Relaxed structures from a DFT study of interstitial Na at the antiphase boundary on (110) in GaP (F-43m); after sliding sideways from the ideal structure

They can include metastable forms, forms that only their symmetry keeps from distorting, and reference structures, such as a clean host or a free molecule. Many lattices were held, and may come from another functional. Learned potentials proposed many of the starting structures, and made any amorphous part.

A periodic cell with the fault and a point defect at one site (108 Ga, 1 Na and 108 P atoms, charge +1), relaxed in r2SCAN:
217
Lattice="0 10.9329 0 -11.5961 0 0 0 0 34.8195" pbc="T T T"
Ga -9.663 2.942 0.942
Ga -5.799 2.944 0.944
Ga -1.934 2.942 0.942
P -7.732 4.306 0.933
P -3.866 4.306 0.933
P 0 4.305 0.926
Ga -9.663 8.409 0.944
Ga -5.799 8.408 0.944
Ga -1.934 8.409 0.944
P -7.731 9.772 0.934
P -3.867 9.772 0.934
P -0.001 9.771 0.934
Ga -7.729 0.21 2.845
Ga -3.869 0.21 2.845
Ga -0.001 0.208 2.847
Ga -7.731 5.674 2.847
Ga -3.867 5.674 2.847
Ga -0.001 5.678 2.833
P -9.664 1.571 2.889
P -5.799 1.576 2.892
P -1.933 1.571 2.889
P -9.663 7.04 2.893
P -5.799 7.038 2.891
P -1.935 7.04 2.893
Ga -9.658 2.954 4.814
Ga -5.799 2.954 4.821
Ga -1.939 2.954 4.813
P -7.731 4.313 4.772
P -3.867 4.313 4.772
P -0.001 4.309 4.751
Ga -9.658 8.436 4.811
Ga -5.799 8.42 4.817
Ga -1.94 8.436 4.811
P -7.725 9.787 4.772
P -3.872 9.787 4.772
P -0.001 9.784 4.774
P -9.663 1.499 6.738
P -1.935 1.499 6.738
Ga -0.001 5.635 6.682
P -9.644 6.99 6.741
P -5.799 6.959 6.736
P -1.953 6.99 6.741
Ga -7.727 0.086 6.78
Ga -3.871 0.085 6.78
Ga -0.001 0.083 6.781
P -5.799 1.505 6.752
Ga -7.729 5.546 6.776
Ga -3.869 5.546 6.776
Ga -0.001 4.118 8.514
Ga -7.72 4.019 8.635
Ga -3.879 4.019 8.635
Ga -7.719 9.452 8.609
Ga -3.879 9.452 8.609
Ga -0.001 9.472 8.627
P -9.639 2.581 8.661
P -5.799 2.588 8.679
P -1.959 2.581 8.661
P -5.799 8.029 8.665
P -9.664 8.054 8.678
P -1.934 8.054 8.678
Ga -9.511 1.021 10.614
Ga -2.085 1.022 10.614
Ga -5.799 1.162 10.608
Na 0 2.526 10.588
Ga -9.647 6.616 10.607
Ga -5.799 6.598 10.605
Ga -1.95 6.615 10.607
P -7.731 5.238 10.659
P -3.866 5.238 10.659
P -0.001 5.271 10.666
P -7.645 10.625 10.666
P -3.952 10.626 10.666
P -0.001 10.686 10.662
P -9.65 2.516 12.563
P -5.798 2.52 12.553
P -1.947 2.517 12.563
Ga -7.722 3.898 12.594
Ga -3.875 3.898 12.594
P -9.663 7.982 12.554
P -5.798 7.951 12.565
P -1.934 7.982 12.554
Ga -7.717 9.322 12.631
Ga -3.879 9.322 12.63
Ga 0 9.347 12.605
Ga -0.001 3.992 12.731
Ga -9.663 1.147 14.518
Ga -1.934 1.147 14.518
Ga -5.798 1.156 14.508
P -7.732 5.247 14.524
P -3.863 5.247 14.524
Ga -9.637 6.644 14.521
Ga -5.797 6.606 14.522
Ga -1.958 6.644 14.521
P -7.727 10.72 14.522
P -3.869 10.72 14.522
P 0 10.719 14.518
P 0 5.312 14.608
P -9.661 2.515 16.45
P -5.797 2.519 16.444
P -5.797 7.985 16.447
P -1.933 2.515 16.45
Ga -7.73 3.884 16.455
Ga -3.864 3.884 16.455
Ga 0.001 3.873 16.491
P -9.657 7.998 16.456
P -1.937 7.998 16.456
Ga -11.595 9.357 16.454
Ga -7.723 9.36 16.459
Ga -3.87 9.36 16.459
Ga -9.661 1.151 18.4
Ga -5.797 1.158 18.397
Ga -1.932 1.15 18.4
P -11.595 5.259 18.387
P -7.729 5.255 18.369
P -3.864 5.255 18.369
Ga -9.659 6.621 18.398
Ga -5.797 6.62 18.395
Ga -1.934 6.621 18.398
P -11.595 10.722 18.372
P -7.726 10.725 18.374
P -3.867 10.725 18.374
P -9.661 2.522 20.333
P -5.796 2.524 20.332
P -1.931 2.522 20.333
Ga -11.594 3.885 20.308
Ga -7.73 3.887 20.296
Ga -3.863 3.887 20.297
P -9.661 7.988 20.333
P -5.796 7.986 20.331
P -1.932 7.988 20.333
Ga -11.594 9.351 20.296
Ga -7.728 9.352 20.297
Ga -3.865 9.352 20.297
P -11.594 5.247 22.218
P -7.729 5.246 22.211
P -3.863 5.246 22.211
P -11.594 10.712 22.21
P -7.728 10.712 22.211
P -3.864 10.712 22.211
Ga -9.661 1.135 22.27
Ga -5.796 1.137 22.269
Ga -1.931 1.135 22.27
Ga -9.661 6.604 22.271
Ga -5.796 6.602 22.27
Ga -1.931 6.604 22.271
P -9.662 2.591 24.18
P -5.796 2.591 24.18
P -1.931 2.591 24.181
Ga -11.595 4.006 24.227
Ga -7.729 4.007 24.223
Ga -3.864 4.007 24.223
P -9.662 8.059 24.181
P -5.796 8.057 24.18
P -1.931 8.059 24.181
Ga -11.595 9.474 24.223
Ga -7.729 9.474 24.224
Ga -3.864 9.474 24.224
Ga -7.729 0.088 26.064
Ga -3.865 0.088 26.064
Ga 0.001 0.088 26.064
P -9.662 1.503 26.103
P -5.797 1.504 26.103
P -1.932 1.503 26.103
Ga -7.73 5.555 26.064
Ga -3.864 5.555 26.064
Ga 0.001 5.555 26.066
P -9.662 6.97 26.103
P -5.797 6.97 26.102
P -1.932 6.97 26.103
Ga -9.663 2.958 28.017
Ga -5.798 2.959 28.017
Ga -1.932 2.959 28.017
Ga -9.663 8.425 28.017
Ga -5.798 8.425 28.017
Ga -1.933 8.425 28.017
P -7.731 4.316 28.072
P -3.865 4.316 28.072
P 0 4.315 28.072
P -7.73 9.782 28.072
P -3.865 9.782 28.072
P 0 9.782 28.072
Ga -7.731 0.21 29.989
Ga -3.866 0.21 29.989
Ga 0 0.21 29.989
P -9.663 1.573 29.95
P -5.798 1.574 29.95
P -1.933 1.573 29.95
Ga -7.731 5.676 29.989
Ga -3.865 5.676 29.989
Ga 0 5.677 29.988
P -9.663 7.04 29.951
P -5.798 7.04 29.95
P -1.933 7.04 29.951
Ga -9.663 2.943 31.888
Ga -5.798 2.943 31.889
Ga -1.933 2.943 31.888
P -7.731 4.306 31.91
P -3.865 4.306 31.91
P 0 4.306 31.908
Ga -9.663 8.41 31.888
Ga -5.798 8.41 31.888
Ga -1.933 8.41 31.888
P -7.73 9.773 31.91
P -3.866 9.773 31.91
P 0 9.773 31.91
Ga -7.731 0.209 33.827
Ga -3.866 0.209 33.827
Ga 0 0.209 33.828
P -9.664 1.574 33.83
P -5.798 1.575 33.831
P -1.933 1.574 33.83
Ga -7.731 5.676 33.827
Ga -3.866 5.676 33.827
Ga 0 5.677 33.823
P -9.664 7.042 33.83
P -5.798 7.041 33.83
P -1.933 7.042 33.83

A periodic cell with the fault and a point defect at one site (108 Ga, 1 Na and 108 P atoms, charge +1), relaxed in r2SCAN:
217
Lattice="0 10.9329 0 -11.5961 0 0 0 0 34.8195" pbc="T T T"
P -11.594 4.307 0.95
P -7.728 4.307 0.95
P -3.863 4.307 0.95
P -11.593 9.773 0.95
P -7.728 9.773 0.95
P -3.863 9.773 0.95
Ga -9.661 2.944 0.968
Ga -5.795 2.944 0.969
Ga -1.93 2.944 0.969
Ga -9.661 8.41 0.97
Ga -5.795 8.41 0.968
Ga -1.93 8.41 0.968
Ga -11.595 0.211 2.869
Ga -7.729 0.211 2.869
Ga -3.864 0.211 2.869
P -9.662 1.575 2.908
P -5.796 1.575 2.909
P -1.931 1.575 2.909
Ga -11.595 5.678 2.869
Ga -7.729 5.678 2.869
Ga -3.864 5.678 2.869
P -9.662 7.041 2.908
P -5.796 7.042 2.909
P -1.931 7.042 2.909
Ga -9.663 2.961 4.84
Ga -5.797 2.961 4.84
Ga -1.933 2.961 4.84
P -7.73 4.318 4.787
P -3.865 4.318 4.787
P 0 4.318 4.787
Ga -9.663 8.428 4.838
Ga -5.798 8.427 4.84
Ga -1.932 8.427 4.84
P -7.73 9.785 4.787
P -3.865 9.784 4.788
P 0 9.785 4.787
Ga -7.732 0.092 6.793
Ga -3.866 0.091 6.794
Ga -0.001 0.092 6.793
P -9.664 1.507 6.757
P -5.799 1.507 6.756
P -1.934 1.507 6.756
Ga -7.732 5.557 6.793
Ga -3.866 5.558 6.794
Ga -0.001 5.557 6.793
P -9.664 6.973 6.753
P -5.799 6.973 6.757
P -1.934 6.973 6.757
Ga -7.733 4.01 8.634
Ga -3.868 4.011 8.635
Ga -0.003 4.01 8.634
Ga -7.733 9.477 8.633
Ga -3.868 9.477 8.635
Ga -0.003 9.477 8.633
P -9.666 2.594 8.679
P -5.8 2.594 8.678
P -1.935 2.595 8.678
P -9.666 8.062 8.673
P -5.801 8.062 8.678
P -1.935 8.062 8.678
Ga -9.667 1.139 10.588
Ga -5.8 1.14 10.587
Ga -1.937 1.14 10.587
P -7.734 5.25 10.646
P -0.003 5.25 10.646
P -3.869 5.253 10.647
Ga -9.666 6.605 10.576
Ga -5.802 6.608 10.588
Ga -1.935 6.608 10.588
P -7.733 10.716 10.646
P -3.868 10.714 10.648
P -0.004 10.716 10.647
P -9.667 2.525 12.527
P -5.798 2.528 12.524
P -1.94 2.528 12.524
P -9.667 7.996 12.509
P -5.801 7.99 12.53
P -1.937 7.99 12.53
Ga -7.734 3.887 12.558
Ga -3.869 3.896 12.561
Ga -0.005 3.887 12.558
Ga -7.731 9.357 12.559
Ga -3.869 9.357 12.563
Ga -0.007 9.358 12.56
Ga -9.667 6.608 14.42
Ga -9.667 1.162 14.465
Ga -5.795 1.164 14.459
Ga -1.944 1.164 14.458
P -7.733 5.254 14.487
P -3.869 5.257 14.493
P -0.006 5.254 14.487
Ga -5.802 6.621 14.463
Ga -1.937 6.621 14.463
P -7.728 10.738 14.48
P -3.869 10.723 14.491
P -0.01 10.739 14.48
P -9.667 8.057 16.313
P -9.667 2.52 16.419
P -5.798 2.52 16.416
P -1.94 2.52 16.415
Ga -7.733 3.882 16.402
Ga -3.869 3.891 16.412
Ga -0.005 3.882 16.402
P -5.802 7.982 16.414
P -1.936 7.982 16.414
Ga -3.869 9.344 16.401
Ga -7.704 9.385 16.398
Ga -0.034 9.385 16.398
Ga -9.666 6.736 18.194
Ga -5.789 1.128 18.329
Ga -1.948 1.128 18.329
P -7.719 5.253 18.334
P -3.868 5.255 18.345
P -0.017 5.254 18.334
P -7.734 10.719 18.348
P -3.868 10.691 18.338
P -0.003 10.719 18.348
Ga -9.667 1.15 18.351
Ga -5.792 6.633 18.362
Ga -1.945 6.633 18.362
P -5.719 2.441 20.319
P -2.016 2.442 20.319
P -9.666 2.497 20.319
Ga -7.583 3.779 20.279
Ga -0.153 3.78 20.279
Ga -3.868 3.912 20.277
Na -9.665 5.264 20.28
P -9.666 8.009 20.313
P -5.8 7.982 20.319
P -1.935 7.982 20.319
Ga -3.868 9.348 20.279
Ga -7.72 9.363 20.278
Ga -0.015 9.363 20.278
P -7.717 5.237 22.221
P -3.867 5.239 22.212
P -0.018 5.237 22.221
P -7.733 10.704 22.211
P -3.867 10.679 22.221
P 0 10.704 22.211
Ga -9.665 1.131 22.278
Ga -5.788 1.108 22.3
Ga -1.945 1.108 22.3
Ga -5.789 6.612 22.266
Ga -1.945 6.613 22.266
Ga -9.665 6.706 22.418
P -9.663 2.586 24.187
P -5.795 2.585 24.191
P -1.935 2.585 24.191
Ga -7.73 4.001 24.243
Ga -3.865 4.006 24.233
Ga -0.001 4.001 24.243
P -5.796 8.048 24.191
P -1.935 8.048 24.191
Ga -7.697 9.499 24.244
Ga -3.865 9.462 24.244
Ga -0.034 9.499 24.245
P -9.663 8.12 24.272
Ga -7.722 0.099 26.094
Ga -3.865 0.083 26.083
Ga -0.007 0.099 26.094
P -9.663 1.503 26.114
P -5.79 1.508 26.12
P -1.939 1.508 26.121
Ga -7.725 5.55 26.087
Ga -3.864 5.549 26.08
Ga -0.004 5.55 26.087
P -9.662 6.964 26.147
P -5.797 6.966 26.117
P -1.932 6.966 26.117
Ga -9.662 2.954 28.041
Ga -5.793 2.959 28.044
Ga -1.934 2.959 28.044
Ga -5.796 8.421 28.041
Ga -1.931 8.421 28.041
P -11.594 4.312 28.089
P -7.729 4.312 28.089
P -3.863 4.318 28.088
Ga -9.661 8.426 28.061
P -7.727 9.78 28.089
P -3.863 9.779 28.087
P 0.001 9.78 28.089
Ga -11.594 0.207 30.013
Ga -7.727 0.207 30.013
Ga -3.863 0.206 30.012
P -9.661 1.57 29.967
P -5.794 1.571 29.968
P -1.931 1.571 29.968
Ga -11.594 5.673 30.013
Ga -7.727 5.673 30.013
Ga -3.863 5.676 30.012
P -9.661 7.036 29.978
P -5.796 7.038 29.968
P -1.929 7.038 29.968
Ga -9.66 2.94 31.913
Ga -5.794 2.941 31.914
Ga -1.93 2.941 31.914
P -11.593 4.303 31.927
P -7.727 4.303 31.927
P -3.862 4.305 31.926
Ga -9.66 8.409 31.919
Ga -5.795 8.408 31.914
Ga -1.929 8.408 31.914
P -11.593 9.771 31.927
P -7.727 9.771 31.927
P -3.862 9.771 31.926
P -9.66 1.574 33.848
P -5.794 1.574 33.849
P -1.93 1.574 33.849
Ga -3.862 5.676 33.85
P -5.795 7.041 33.848
P -1.929 7.041 33.848
Ga -11.593 0.21 33.851
Ga -7.727 0.21 33.851
Ga -3.862 0.209 33.85
Ga -11.593 5.675 33.85
Ga -7.727 5.675 33.85
P -9.66 7.04 33.851

A periodic cell with the fault and a point defect at one site (108 Ga, 1 Na and 108 P atoms, charge +1), relaxed in r2SCAN:
217
Lattice="0 10.9329 0 -11.5961 0 0 0 0 34.8195" pbc="T T T"
Ga -9.659 2.948 0.938
Ga -5.794 2.948 0.944
Ga -1.928 2.948 0.944
P -11.592 4.311 0.932
P -7.726 4.311 0.932
P -3.861 4.31 0.933
Ga -9.659 8.413 0.945
Ga -5.793 8.413 0.945
Ga -1.929 8.413 0.944
P -11.592 9.776 0.932
P -7.726 9.776 0.932
P -3.861 9.778 0.933
Ga -11.592 0.213 2.845
Ga -7.725 0.213 2.845
Ga -3.861 0.216 2.846
Ga -11.592 5.681 2.846
Ga -7.725 5.681 2.846
Ga -3.861 5.679 2.847
P -9.659 1.576 2.88
P -5.794 1.578 2.891
P -1.927 1.578 2.891
P -9.659 7.043 2.892
P -5.792 7.044 2.891
P -1.929 7.044 2.891
Ga -9.658 2.966 4.796
Ga -5.792 2.961 4.817
Ga -1.928 2.961 4.817
P -11.592 4.32 4.769
P -7.724 4.32 4.77
P -3.86 4.319 4.771
Ga -9.658 8.427 4.817
Ga -5.789 8.432 4.814
Ga -1.931 8.432 4.814
P -11.59 9.785 4.768
P -7.725 9.785 4.769
P -3.86 9.792 4.77
P -9.657 1.504 6.709
P -5.792 1.506 6.741
P -1.927 1.506 6.741
P -9.657 6.975 6.744
P -5.785 6.981 6.737
P -1.934 6.981 6.737
Ga -11.595 0.09 6.771
Ga -7.72 0.09 6.771
Ga -3.859 0.089 6.778
Ga -7.716 5.572 6.764
Ga -3.859 5.556 6.775
Ga -0.003 5.572 6.764
P -9.657 2.662 8.582
Ga -7.689 4.04 8.613
Ga -3.859 4.003 8.614
Ga -0.029 4.04 8.613
Ga -11.591 9.472 8.613
Ga -7.723 9.472 8.613
Ga -3.859 9.479 8.625
P -5.79 2.587 8.667
P -1.929 2.587 8.667
P -9.657 8.057 8.671
P -5.789 8.057 8.666
P -1.929 8.057 8.666
Ga -9.657 1.247 10.434
Ga -5.781 1.152 10.592
Ga -1.938 1.152 10.592
P -11.589 5.243 10.647
P -7.724 5.243 10.647
P -3.859 5.218 10.638
Ga -9.657 6.602 10.58
Ga -5.78 6.58 10.558
Ga -1.938 6.58 10.558
P -7.708 10.709 10.634
P -3.859 10.711 10.646
P -0.011 10.709 10.633
P -9.658 2.547 12.541
P -5.792 2.521 12.539
P -1.927 2.521 12.539
P -5.71 7.913 12.539
P -2.009 7.913 12.538
P -9.657 7.968 12.538
Ga -7.712 3.901 12.579
Ga -3.859 3.886 12.579
Ga -0.007 3.902 12.579
Ga -7.575 9.251 12.578
Ga -0.144 9.25 12.577
Ga -3.859 9.384 12.581
Na -9.659 10.735 12.557
Ga -5.784 1.171 14.496
Ga -1.935 1.171 14.496
P -3.86 5.23 14.52
P -11.591 5.257 14.51
P -7.725 5.257 14.51
Ga -9.658 6.621 14.506
Ga -5.78 6.6 14.528
Ga -1.939 6.6 14.528
P -7.713 10.724 14.52
P -3.86 10.727 14.513
P -0.007 10.724 14.52
Ga -9.658 1.272 14.657
P -5.793 2.52 16.444
P -1.927 2.521 16.444
P -9.658 7.991 16.438
P -5.789 7.991 16.442
P -1.931 7.991 16.442
Ga -3.86 9.362 16.446
P -9.658 2.592 16.54
Ga -7.696 3.922 16.459
Ga -3.86 3.883 16.457
Ga -0.024 3.922 16.459
Ga -11.592 9.354 16.454
Ga -7.724 9.354 16.454
Ga -9.658 1.146 18.435
Ga -5.793 1.159 18.394
Ga -1.928 1.159 18.394
P -7.72 5.276 18.378
P -3.861 5.262 18.367
P -0.002 5.276 18.378
Ga -9.659 6.632 18.393
Ga -5.786 6.635 18.399
Ga -1.935 6.634 18.399
P -11.593 10.725 18.369
P -7.724 10.725 18.369
P -3.861 10.728 18.365
P -9.659 2.533 20.348
P -5.793 2.528 20.328
P -1.929 2.528 20.328
Ga -7.723 3.895 20.298
Ga -3.861 3.894 20.295
Ga 0.001 3.895 20.298
P -9.659 7.995 20.33
P -5.791 7.999 20.333
P -1.932 7.998 20.333
Ga -11.593 9.358 20.299
Ga -7.726 9.358 20.299
Ga -3.861 9.366 20.297
P -11.594 5.253 22.212
P -7.726 5.253 22.212
P -3.862 5.251 22.21
P -11.593 10.719 22.211
P -7.727 10.719 22.211
P -3.862 10.722 22.211
Ga -9.66 1.143 22.281
Ga -5.795 1.145 22.27
Ga -1.929 1.145 22.27
Ga -9.66 6.609 22.27
Ga -5.793 6.61 22.271
Ga -1.931 6.61 22.271
P -9.661 2.599 24.185
P -5.796 2.598 24.18
P -1.93 2.599 24.18
Ga -11.594 4.015 24.225
Ga -7.727 4.014 24.225
Ga -3.863 4.014 24.224
P -9.661 8.064 24.179
P -5.795 8.065 24.18
P -1.931 8.065 24.18
Ga -11.594 9.48 24.224
Ga -7.728 9.48 24.224
Ga -3.863 9.481 24.223
Ga -11.594 0.095 26.065
Ga -7.729 0.095 26.065
Ga -3.864 0.095 26.065
P -9.662 1.51 26.105
P -5.796 1.51 26.102
P -1.931 1.51 26.102
Ga -11.595 5.562 26.065
Ga -7.729 5.562 26.065
Ga -3.864 5.561 26.065
P -9.662 6.977 26.102
P -5.796 6.977 26.102
P -1.931 6.977 26.102
Ga -9.662 2.965 28.02
Ga -5.796 2.965 28.019
Ga -1.931 2.965 28.018
Ga -9.662 8.431 28.019
Ga -5.796 8.431 28.019
Ga -1.931 8.431 28.019
P -11.594 4.322 28.072
P -7.729 4.322 28.072
P -3.864 4.322 28.071
P -11.594 9.788 28.072
P -7.729 9.788 28.072
P -3.863 9.789 28.071
P -9.661 1.579 29.95
P -1.93 1.58 29.95
Ga -11.594 0.216 29.99
Ga -7.728 0.216 29.99
Ga -3.863 0.216 29.99
P -5.796 1.58 29.95
Ga -11.594 5.682 29.99
Ga -7.728 5.682 29.99
Ga -3.863 5.682 29.99
P -9.661 7.046 29.95
P -5.795 7.046 29.95
P -1.931 7.046 29.95
Ga -9.66 2.949 31.888
Ga -5.795 2.949 31.89
Ga -1.929 2.949 31.89
P -11.593 4.312 31.909
P -7.727 4.312 31.909
P -3.862 4.311 31.909
Ga -9.66 8.415 31.89
Ga -5.794 8.415 31.89
Ga -1.929 8.415 31.889
P -11.593 9.778 31.909
P -7.727 9.778 31.909
P -3.862 9.779 31.909
Ga -11.592 0.214 33.828
Ga -7.726 0.214 33.828
Ga -3.861 0.215 33.828
P -9.659 1.579 33.827
P -5.794 1.58 33.83
P -1.928 1.58 33.83
Ga -11.592 5.682 33.827
Ga -7.726 5.682 33.828
Ga -3.861 5.681 33.828
P -9.659 7.046 33.83
P -5.793 7.046 33.83
P -1.929 7.046 33.83

A periodic cell with the fault and a point defect at one site (108 Ga, 1 Na and 108 P atoms, charge +1), relaxed in r2SCAN:
217
Lattice="0 10.9329 0 -11.5961 0 0 0 0 34.8195" pbc="T T T"
Ga -5.798 2.945 0.93
Ga -1.933 2.945 0.93
Ga -9.664 2.958 0.879
P -7.729 4.313 0.922
P -3.865 4.309 0.927
P -0.002 4.313 0.922
Ga -9.663 8.402 0.934
Ga -5.791 8.399 0.926
Ga -1.94 8.399 0.926
P -7.724 9.758 0.91
P -3.865 9.773 0.923
P -0.007 9.758 0.91
Ga -7.699 0.179 2.825
Ga -3.866 0.223 2.828
Ga -0.033 0.178 2.825
P -9.664 1.503 2.767
Ga -7.731 5.68 2.84
Ga -3.866 5.674 2.844
Ga -0.001 5.68 2.84
P -5.799 1.583 2.883
P -1.933 1.583 2.883
P -9.664 7.042 2.892
P -5.796 7.042 2.887
P -1.936 7.042 2.887
Ga -9.665 2.843 4.633
Ga -5.79 2.952 4.824
Ga -1.944 2.952 4.824
P -7.725 4.315 4.769
P -3.867 4.326 4.777
P -0.009 4.315 4.769
Ga -9.664 8.425 4.821
Ga -5.788 8.46 4.789
Ga -1.945 8.46 4.789
P -11.595 9.79 4.773
P -7.734 9.79 4.772
P -3.866 9.821 4.763
P -9.665 1.467 6.742
Ga -7.715 0.077 6.794
Ga -3.867 0.094 6.794
Ga -0.019 0.077 6.794
P -5.798 1.514 6.755
P -1.935 1.514 6.755
Na -9.664 4.241 6.762
Ga -3.867 5.545 6.799
Ga -7.558 5.652 6.811
Ga -0.176 5.652 6.811
P -9.665 6.995 6.767
P -5.717 7.061 6.753
P -2.016 7.061 6.754
P -9.665 2.56 8.72
P -5.775 2.577 8.693
P -1.958 2.577 8.693
Ga -7.652 4.024 8.702
Ga -3.866 4.02 8.661
Ga -0.081 4.024 8.702
P -9.665 8.072 8.695
P -5.788 8.086 8.709
P -1.946 8.086 8.709
Ga -7.731 9.49 8.656
Ga -3.867 9.516 8.668
Ga -0.003 9.489 8.656
Ga -5.797 1.147 10.635
Ga -1.936 1.147 10.635
Ga -9.665 6.623 10.619
Ga -5.788 6.622 10.628
Ga -1.945 6.621 10.628
Ga -9.665 1.122 10.667
P -7.727 5.267 10.685
P -3.867 5.251 10.669
P -0.007 5.267 10.685
P -7.726 10.717 10.67
P -3.867 10.727 10.683
P -0.007 10.717 10.67
P -9.665 2.538 12.561
P -5.799 2.534 12.555
P -1.934 2.534 12.555
Ga -7.729 3.898 12.607
Ga -3.867 3.898 12.6
Ga -0.005 3.898 12.607
P -9.665 7.997 12.551
P -5.797 8 12.556
P -1.936 7.999 12.556
Ga -7.731 9.361 12.599
Ga -3.867 9.365 12.604
Ga -0.002 9.361 12.599
Ga -9.665 1.162 14.508
Ga -5.8 1.163 14.504
Ga -1.933 1.163 14.504
P -7.732 5.267 14.517
P -3.867 5.265 14.513
P -0.001 5.267 14.517
Ga -9.665 6.63 14.503
Ga -5.798 6.629 14.504
Ga -1.935 6.629 14.505
P -7.732 10.731 14.512
P -3.867 10.734 14.516
P -0.001 10.731 14.511
P -9.665 2.53 16.437
P -5.8 2.53 16.436
P -1.934 2.53 16.436
Ga -7.732 3.895 16.443
Ga -3.867 3.895 16.441
Ga -0.002 3.895 16.443
P -9.664 7.997 16.435
P -5.799 7.997 16.436
P -1.934 7.997 16.436
Ga -7.732 9.362 16.44
Ga -3.866 9.363 16.442
Ga -0.001 9.362 16.44
Ga -9.664 1.161 18.38
Ga -5.799 1.161 18.379
Ga -1.933 1.161 18.379
P -7.732 5.265 18.358
P -3.866 5.264 18.357
P -0.001 5.265 18.358
Ga -9.664 6.628 18.378
Ga -5.799 6.628 18.379
Ga -1.934 6.628 18.379
P -7.731 10.731 18.357
P -3.866 10.731 18.358
P -0.001 10.731 18.357
P -9.664 2.529 20.316
P -5.799 2.529 20.317
P -1.933 2.529 20.317
Ga -7.731 3.893 20.279
Ga -3.866 3.893 20.279
Ga -0.001 3.893 20.279
P -9.664 7.996 20.316
P -5.799 7.995 20.316
P -1.933 7.995 20.316
Ga -7.731 9.359 20.278
Ga -3.866 9.359 20.279
Ga -0.001 9.359 20.278
Ga -9.664 1.142 22.25
P -7.731 5.252 22.196
P -3.866 5.252 22.195
P -0.001 5.252 22.196
P -7.731 10.718 22.195
P -3.866 10.718 22.196
P 0 10.718 22.195
Ga -5.799 1.142 22.251
Ga -1.933 1.142 22.251
Ga -9.664 6.609 22.251
Ga -5.798 6.609 22.251
Ga -1.933 6.609 22.251
P -9.664 2.596 24.163
P -5.798 2.596 24.164
P -1.933 2.596 24.164
Ga -7.731 4.011 24.204
Ga -3.865 4.011 24.204
Ga 0 4.011 24.204
P -9.663 8.063 24.165
P -5.798 8.063 24.164
P -1.933 8.063 24.164
Ga -7.731 9.478 24.203
Ga -3.865 9.478 24.204
Ga 0 9.478 24.203
Ga -7.731 0.091 26.045
Ga -3.865 0.091 26.046
Ga 0 0.091 26.045
Ga -7.731 5.558 26.045
Ga -3.865 5.557 26.045
Ga 0 5.558 26.045
P -9.663 1.507 26.084
P -5.798 1.507 26.086
P -1.933 1.507 26.086
P -9.663 6.973 26.086
P -5.798 6.973 26.086
P -1.933 6.973 26.086
Ga -9.663 2.962 27.994
Ga -5.798 2.961 27.998
Ga -1.932 2.961 27.998
Ga -9.663 8.426 27.999
Ga -5.797 8.426 27.998
Ga -1.933 8.427 27.998
P -7.73 4.319 28.055
P -3.865 4.318 28.056
P 0 4.319 28.056
P -7.73 9.783 28.054
P -3.865 9.784 28.056
P 0 9.783 28.055
P -9.663 1.573 29.926
P -5.798 1.574 29.935
P -1.932 1.575 29.935
P -9.663 7.042 29.937
P -5.797 7.041 29.935
P -1.933 7.041 29.935
Ga -7.729 0.21 29.969
Ga -3.865 0.211 29.971
Ga 0 0.21 29.969
Ga -7.73 5.677 29.971
Ga -3.865 5.676 29.972
Ga 0 5.678 29.972
Ga -9.663 2.944 31.856
Ga -5.798 2.941 31.871
Ga -1.932 2.941 31.871
P -7.73 4.306 31.894
P -3.865 4.303 31.895
P 0 4.306 31.894
Ga -9.663 8.41 31.873
Ga -5.796 8.409 31.871
Ga -1.934 8.409 31.871
P -7.729 9.772 31.893
P -3.865 9.774 31.896
P -0.001 9.772 31.893
Ga -7.726 0.207 33.808
Ga -3.865 0.208 33.813
Ga -0.004 0.207 33.807
P -9.663 1.57 33.793
P -5.797 1.576 33.819
P -1.933 1.576 33.819
Ga -7.73 5.678 33.809
Ga -3.865 5.669 33.811
Ga -0.001 5.678 33.809
P -9.663 7.041 33.818
P -5.794 7.037 33.814
P -1.936 7.037 33.814
